Relaxed surfaces of La5CoGa2 (Pbam)

Miller indices refer to the conventional cell with roughly a = 8.1 Å, b = 11.9 Å, c = 4.8 Å. A slab's termination, or an adsorbate's site, needn't be the most stable one. Unless it was free, the lattice is the bulk crystal's, which may come from another functional.

A (100) slab with La4 beyond the crystal's formula (3 Co, 6 Ga and 19 La atoms), relaxed in r2SCAN:
28
Lattice="4.8074 0 0 0 11.7878 0 0 0 29.822" pbc="T T F"
La 0 8.407 8.212
La 2.404 5.267 8.568
La 2.404 10.927 9.373
La 0 2.184 9.858
Ga 2.404 7.939 10.124
La 0 5.684 10.53
Co 0 0.043 10.836
Ga 2.404 3.834 11.38
La 0 9.45 11.97
La 2.404 0.862 12.452
La 2.404 6.7 13.288
La 0 3.629 13.836
Ga 2.404 9.769 14.248
La 0 0 14.911
Co 0 5.894 14.911
Ga 2.404 2.018 15.574
La 0 8.158 15.987
La 2.404 5.087 16.534
La 2.404 10.925 17.37
La 0 2.338 17.852
Ga 2.404 7.954 18.442
Co 0 11.744 18.986
La 0 6.103 19.292
Ga 2.404 3.849 19.698
La 0 9.603 19.964
La 2.404 0.861 20.449
La 2.404 6.521 21.254
La 0 3.381 21.61

A (100) slab with Co4La10 beyond the crystal's formula (8 Co, 8 Ga and 30 La atoms), relaxed in r2SCAN:
46
Lattice="9.6148 0 0 0 11.7878 0 0 0 30.9246" pbc="T T F"
La 2.404 7.233 8.936
La 5.142 8.504 10.518
La 9.28 8.504 10.518
Co 0.461 6.25 10.635
Co 4.346 6.25 10.635
La 7.211 5.17 10.695
La 2.404 4.476 10.804
Ga 2.404 7.571 11.966
La 2.404 10.812 11.985
La 7.211 10.914 12.117
La 4.82 2.118 12.481
La 9.602 2.118 12.481
Ga 7.211 7.924 12.775
La 0.001 5.889 13.282
La 4.806 5.889 13.282
Co 0.024 11.771 13.576
Co 4.783 11.771 13.576
Ga 7.211 3.79 13.817
Ga 2.404 3.788 13.953
La 0.006 9.478 14.639
La 4.802 9.478 14.639
La 2.404 0.803 15.107
La 7.211 0.816 15.164
La 2.404 6.696 15.818
La 7.211 6.71 15.761
La 0.006 3.584 16.285
La 4.802 3.584 16.285
Ga 2.404 9.681 16.972
Ga 7.211 9.684 17.108
Co 0.024 5.877 17.348
Co 4.783 5.877 17.348
La 0.001 11.783 17.642
La 4.806 11.783 17.642
Ga 7.211 2.031 18.15
La 4.82 8.012 18.443
La 9.602 8.012 18.443
La 7.211 5.02 18.808
La 2.404 4.918 18.94
Ga 2.404 1.677 18.959
La 2.404 10.37 20.121
La 7.211 11.064 20.23
Co 0.461 0.356 20.29
Co 4.346 0.356 20.29
La 5.142 2.61 20.406
La 9.28 2.61 20.406
La 2.404 1.34 21.989

A (100) slab with Co3La5 beyond the crystal's formula (8 Co, 10 Ga and 30 La atoms), relaxed in r2SCAN:
48
Lattice="9.6148 0 0 0 11.7878 0 0 0 26.8392" pbc="T T F"
La 2.404 6.863 8.029
La 7.211 7.597 8.291
La 0.001 3.687 8.5
La 4.807 3.687 8.5
Ga 2.404 9.815 8.866
La 5.009 11.549 8.963
La 9.413 11.549 8.963
Co 0.149 5.701 9.521
Co 4.659 5.701 9.521
Ga 2.404 1.768 9.788
Ga 7.211 1.932 9.809
Co 7.211 9.101 9.934
La 0.209 8.196 10.679
La 4.599 8.196 10.679
La 7.211 5.163 10.869
La 2.404 4.809 11.082
La 2.404 11.019 11.841
La 7.211 11.032 11.859
La 4.809 2.232 12.23
La 9.613 2.232 12.23
Ga 7.211 7.962 12.542
Ga 2.404 7.964 13.039
Co 0 0 13.42
Co 4.807 0 13.42
La 0 5.894 13.42
La 4.807 5.894 13.42
Ga 7.211 3.823 13.8
Ga 2.404 3.826 14.297
La 0.001 9.555 14.609
La 4.806 9.555 14.609
La 2.404 0.755 14.98
La 7.211 0.769 14.998
La 7.211 6.979 15.757
La 2.404 6.625 15.971
La 5.016 3.592 16.16
La 9.406 3.592 16.16
Co 2.404 2.686 16.905
Ga 2.404 9.855 17.031
Ga 7.211 10.02 17.051
Co 4.956 6.087 17.318
Co 9.466 6.087 17.318
La 0.201 0.239 17.876
La 4.606 0.239 17.876
Ga 7.211 1.973 17.973
La -0.001 8.101 18.339
La 4.808 8.101 18.339
La 2.404 4.19 18.549
La 7.211 4.925 18.81

A (100) slab with La6 beyond the crystal's formula (6 Co, 12 Ga and 36 La atoms), relaxed in r2SCAN:
54
Lattice="9.6148 0 0 0 11.7878 0 0 0 29.822" pbc="T T F"
La 0 9.143 8.342
La 1.997 0.716 8.586
La 7.618 0.716 8.586
La 2.531 6.87 9.312
La 7.084 6.87 9.312
La 4.807 3.617 9.835
La 0 3.727 9.796
Ga 2.282 9.804 10.195
Ga 7.333 9.804 10.195
La 4.807 11.639 10.31
Co 4.807 5.829 10.834
Co 0 5.896 10.777
Ga 2.469 1.996 11.33
Ga 7.146 1.996 11.33
La 0 0.063 11.367
La 4.807 8.167 11.938
La 0 8.151 11.958
La 2.397 5.022 12.392
La 7.218 5.022 12.392
La 2.554 10.901 13.316
La 7.061 10.901 13.316
La 4.807 2.291 13.735
La 0 2.264 13.947
Ga 2.416 7.865 14.267
Ga 7.198 7.865 14.267
Co 0 0 14.911
Co 4.807 0 14.911
La 0 5.894 14.911
La 4.807 5.894 14.911
Ga 2.416 3.922 15.555
Ga 7.198 3.922 15.555
La 0 9.523 15.875
La 4.807 9.496 16.087
La 2.554 0.886 16.506
La 7.061 0.886 16.506
La 2.397 6.766 17.43
La 7.218 6.766 17.43
La 0 3.637 17.864
La 4.807 3.621 17.884
Ga 2.469 9.792 18.492
Ga 7.146 9.792 18.492
La 0 11.725 18.455
Co 0 5.892 19.045
Co 4.807 5.958 18.988
La 4.807 0.149 19.512
Ga 2.282 1.983 19.627
Ga 7.333 1.983 19.627
La 0 8.06 20.026
La 4.807 8.171 19.987
La 2.531 4.918 20.51
La 7.084 4.918 20.51
La 1.997 11.072 21.236
La 7.618 11.072 21.236
La 0 2.645 21.48

A (100) slab with Co2La4 beyond the crystal's formula (5 Co, 6 Ga and 19 La atoms), relaxed in r2SCAN:
30
Lattice="4.8074 0 0 0 11.7878 0 0 0 31.9819" pbc="T T F"
La 0 9.628 9.004
La 2.404 0.946 9.189
Co 0 0.493 9.356
La 2.404 6.719 10.354
La 0 3.525 10.955
Ga 2.404 9.673 11.134
La 0 11.716 11.839
Co 0 5.783 11.924
Ga 2.404 1.983 12.516
La 0 8.114 12.943
La 2.404 5.003 13.468
La 2.404 10.924 14.419
La 0 2.27 14.915
Ga 2.404 7.863 15.338
Co 0 0 15.991
La 0 5.894 15.991
Ga 2.404 3.924 16.644
La 0 9.518 17.067
La 2.404 0.864 17.563
La 2.404 6.784 18.514
La 0 3.674 19.039
Ga 2.404 9.804 19.466
La 0 0.072 20.143
Co 0 6.005 20.058
Ga 2.404 2.115 20.847
La 0 8.262 21.027
La 2.404 5.069 21.628
Co 0 11.295 22.626
La 2.404 10.842 22.793
La 0 2.159 22.977

A (100) slab with CoLa5 beyond the crystal's formula (4 Co, 6 Ga and 20 La atoms), relaxed in r2SCAN:
30
Lattice="4.8074 0 0 0 11.7878 0 0 0 30.9246" pbc="T T F"
La 0 1.967 8.549
La 2.404 10.271 8.68
La 0 5.842 9.019
Co 0 0.014 9.71
Ga 2.404 3.993 9.768
La 0 9.365 10.876
La 2.404 1.068 11.123
La 2.404 6.735 11.659
La 0 3.747 12.339
Ga 2.404 9.882 12.798
Co 0 6.001 13.198
La 0 0.14 13.39
Ga 2.404 2.15 14.167
La 0 8.303 14.47
La 2.404 5.252 14.904
La 2.404 11.146 16.021
La 0 2.409 16.454
Ga 2.404 8.044 16.757
La 0 6.034 17.534
Co 0 0.107 17.727
Ga 2.404 3.988 18.127
La 0 9.641 18.586
La 2.404 0.841 19.265
La 2.404 6.961 19.801
La 0 3.471 20.049
Co 0 5.908 21.214
Ga 2.404 9.887 21.156
La 0 11.736 21.906
La 2.404 4.377 22.244
La 0 7.861 22.375

A (100) slab with Co3La9 beyond the crystal's formula (8 Co, 10 Ga and 34 La atoms), relaxed in r2SCAN:
52
Lattice="4.8074 0 0 0 23.5755 0 0 0 31.9819" pbc="T T F"
La 0 21.73 8.985
La 2.404 1.251 9.297
Co 0 0.827 9.424
La 2.404 18.651 10.326
La 0 15.364 10.896
La 2.404 7.305 10.99
Ga 2.404 21.64 11.085
La 0 3.913 11.176
La 0 11.66 11.567
La 0 0.189 11.845
Co 0 17.493 11.824
Ga 2.404 13.558 12.243
Co 0 6.11 12.257
Ga 2.404 2.21 12.656
La 0 19.992 12.794
La 2.404 16.663 13.345
La 0 8.3 13.496
La 2.404 5.159 13.835
La 2.404 10.967 14.402
La 2.404 22.806 14.379
La 0 13.977 14.744
La 0 2.324 15.047
Ga 2.404 19.694 15.106
La 0 17.699 15.472
Ga 2.404 7.949 15.585
Co 0 0 15.991
Co 0 11.788 15.991
Ga 2.404 15.627 16.397
La 0 5.877 16.51
Ga 2.404 3.882 16.875
La 0 21.252 16.935
La 0 9.599 17.238
La 2.404 0.769 17.603
La 2.404 12.608 17.58
La 2.404 18.416 18.147
La 0 15.275 18.486
La 2.404 6.913 18.637
La 0 3.584 19.188
Ga 2.404 21.366 19.326
Ga 2.404 10.018 19.739
Co 0 17.466 19.725
La 0 23.386 20.137
Co 0 6.082 20.158
La 0 11.916 20.415
La 0 19.663 20.806
Ga 2.404 1.936 20.897
La 2.404 16.271 20.992
La 0 8.211 21.086
La 2.404 4.925 21.656
Co 0 22.748 22.558
La 2.404 22.325 22.684
La 0 1.845 22.997

A (100) slab with CoLa5 beyond the crystal's formula (6 Co, 10 Ga and 30 La atoms), relaxed in r2SCAN:
46
Lattice="9.6148 0 0 0 11.7878 0 0 0 26.8392" pbc="T T F"
La 2.404 7.027 8.012
La 4.832 3.859 8.514
La 9.59 3.859 8.514
La 7.211 7.35 8.486
La 0.06 0.078 8.897
La 4.748 0.078 8.897
Ga 2.404 9.874 8.934
Co 0.009 5.911 9.545
Co 4.799 5.911 9.545
Ga 7.211 1.946 9.803
Ga 2.404 2.025 9.836
La 0.125 8.34 10.636
La 4.683 8.34 10.636
La 7.211 4.978 11.058
La 2.404 5.086 11.078
La 7.211 10.994 11.725
La 2.404 11.092 11.886
La 0.021 2.252 12.299
La 4.786 2.252 12.299
Ga 7.211 7.912 12.652
Ga 2.404 8.014 12.828
Co 0 0 13.42
Co 4.807 0 13.42
La 0 5.894 13.42
La 4.807 5.894 13.42
Ga 7.211 3.774 14.011
Ga 2.404 3.876 14.187
La 4.829 9.536 14.541
La 9.593 9.536 14.541
La 7.211 0.695 14.954
La 2.404 0.794 15.114
La 7.211 6.701 15.761
La 2.404 6.81 15.781
La 4.932 3.448 16.203
La 9.49 3.448 16.203
Ga 2.404 9.842 17.036
Ga 7.211 9.763 17.003
Co 4.816 5.877 17.294
Co 9.606 5.877 17.294
Ga 7.211 1.914 17.905
La 4.867 11.71 17.943
La 9.555 11.71 17.943
La 0.025 7.929 18.325
La 4.783 7.929 18.325
La 2.404 4.437 18.353
La 7.211 4.761 18.827

A (100) slab with Co2La4 beyond the crystal's formula (8 Co, 12 Ga and 34 La atoms), relaxed in r2SCAN:
54
Lattice="4.8074 0 0 0 23.5755 0 0 0 31.9819" pbc="T T F"
La 0 21.611 9.008
La 2.404 1.119 9.281
Co 0 0.663 9.422
La 2.404 18.655 10.337
La 2.404 6.893 10.568
La 0 15.424 10.878
La 0 3.669 11.116
La 0 11.723 11.226
Ga 2.404 21.582 11.153
Ga 2.404 9.787 11.525
La 0 0.048 11.889
Co 0 17.512 11.856
Co 0 5.917 12.107
Ga 2.404 13.625 12.224
Ga 2.404 2.113 12.652
La 0 19.939 12.901
La 0 8.241 13.144
La 2.404 16.693 13.355
La 2.404 5.179 13.686
La 2.404 10.96 14.394
La 2.404 22.745 14.423
La 0 13.97 14.74
La 0 2.338 14.989
Ga 2.404 19.627 15.216
Ga 2.404 7.986 15.541
La 0 17.564 15.679
Co 0 0 15.991
Co 0 11.788 15.991
La 0 6.011 16.303
Ga 2.404 15.589 16.441
Ga 2.404 3.948 16.766
La 0 21.237 16.993
La 0 9.605 17.242
La 2.404 0.83 17.559
La 2.404 12.616 17.588
La 2.404 18.397 18.296
La 2.404 6.883 18.627
La 0 15.335 18.838
La 0 3.637 19.081
Ga 2.404 21.462 19.33
Ga 2.404 9.951 19.758
Co 0 17.658 19.875
Co 0 6.064 20.126
La 0 23.528 20.093
Ga 2.404 13.789 20.457
Ga 2.404 1.994 20.829
La 0 11.853 20.756
La 0 19.907 20.866
La 0 8.152 21.104
La 2.404 16.682 21.414
La 2.404 4.921 21.645
Co 0 22.912 22.56
La 2.404 22.457 22.701
La 0 1.965 22.974

A (100) slab (3 Co, 6 Ga and 15 La atoms), relaxed in r2SCAN:
24
Lattice="4.8074 0 0 0 11.7878 0 0 0 26.8392" pbc="T T F"
La 2.404 6.972 7.938
La 0 3.729 8.451
La 0 0.03 8.744
Ga 2.404 9.823 8.955
Co 0 5.83 9.428
Ga 2.404 1.948 9.797
La 0 8.244 10.497
La 2.404 5.066 10.97
La 2.404 10.989 11.821
La 0 2.248 12.247
Ga 2.404 7.946 12.836
Co 0 0 13.42
La 0 5.894 13.42
Ga 2.404 3.842 14.003
La 0 9.539 14.592
La 2.404 0.798 15.018
La 2.404 6.722 15.87
La 0 3.544 16.342
Ga 2.404 9.839 17.042
Co 0 5.958 17.411
Ga 2.404 1.965 17.885
La 0 11.758 18.095
La 0 8.059 18.388
La 2.404 4.816 18.901

A (100) slab with Co4La12 beyond the crystal's formula (8 Co, 8 Ga and 32 La atoms), relaxed in r2SCAN:
48
Lattice="4.8074 0 0 0 23.5755 0 0 0 30.9246" pbc="T T F"
La 2.404 19.048 8.139
La 0 16.012 8.51
Co 0 18.038 9.551
La 0 8.03 10.488
La 2.404 4.904 10.654
La 0 20.312 10.675
Co 0 5.349 10.826
La 2.404 17.106 11.107
La 2.404 10.904 11.894
La 2.404 22.782 11.874
La 0 2.301 12.427
La 0 13.941 12.438
Ga 2.404 7.936 12.589
Ga 2.404 19.806 12.767
La 0 17.542 13.2
La 0 5.873 13.28
Co 0 0.064 13.363
Co 0 11.84 13.455
Ga 2.404 3.801 13.997
Ga 2.404 15.618 14.032
La 0 9.47 14.479
La 0 21.312 14.512
La 2.404 0.821 15.017
La 2.404 12.619 15.087
La 2.404 6.726 15.839
La 2.404 18.507 15.82
La 0 3.572 16.385
La 0 15.417 16.396
Ga 2.404 9.71 16.849
Ga 2.404 21.511 16.894
Co 0 5.947 17.464
Co 0 17.747 17.469
La 0 23.572 17.605
La 0 11.641 17.698
Ga 2.404 13.9 18.148
Ga 2.404 2.041 18.273
La 0 19.994 18.447
La 0 8.038 18.464
La 2.404 4.995 19.003
La 2.404 16.893 18.977
La 2.404 11.194 19.786
Co 0 23.033 20.073
La 0 14.417 20.24
La 2.404 22.571 20.238
La 0 2.116 20.395
Co 0 12.132 21.343
La 0 10.09 22.366
La 2.404 13.111 22.769

A (100) slab with Co3La13 beyond the crystal's formula (8 Co, 10 Ga and 38 La atoms), relaxed in r2SCAN:
56
Lattice="4.8074 0 0 0 23.5755 0 0 0 30.9246" pbc="T T F"
La 0 13.013 8.193
La 2.404 22.578 8.297
La 0 2.199 8.575
La 2.404 9.779 8.653
La 0 5.815 9.103
Co 0 0.076 9.63
Co 0 11.356 9.627
Ga 2.404 4.01 9.922
La 0 21.327 10.676
La 0 9.156 11.025
La 2.404 12.517 10.989
La 2.404 1.008 11.2
La 2.404 18.765 11.585
La 2.404 6.636 11.867
La 0 15.667 12.198
La 0 3.748 12.473
Ga 2.404 9.86 12.814
Ga 2.404 21.669 12.796
La 0 12.088 13.119
Co 0 17.801 13.116
Co 0 5.989 13.445
La 0 0.103 13.569
Ga 2.404 14.035 13.856
Ga 2.404 2.164 14.235
La 0 20.111 14.432
La 0 8.333 14.6
La 2.404 17.037 14.744
La 2.404 5.248 15.142
La 2.404 11.204 15.843
La 2.404 22.844 16.008
La 0 14.308 16.267
La 0 2.429 16.488
Ga 2.404 19.794 16.802
Ga 2.404 8.192 16.915
La 0 17.766 17.285
Co 0 11.986 17.491
Co 0 0.061 17.66
La 0 6.242 17.857
Ga 2.404 15.859 18.009
Ga 2.404 4.014 18.19
La 0 9.887 18.522
La 0 21.391 18.59
La 2.404 12.949 19.006
La 2.404 0.806 19.186
La 2.404 6.793 19.846
La 2.404 18.64 19.838
La 0 3.358 19.988
La 0 15.482 20.266
Ga 2.404 21.698 21.093
Co 0 5.637 21.254
Co 0 17.748 21.408
La 0 23.51 21.898
La 2.404 4.107 22.273
La 0 19.908 22.467
La 0 7.348 22.625
La 2.404 16.763 22.792
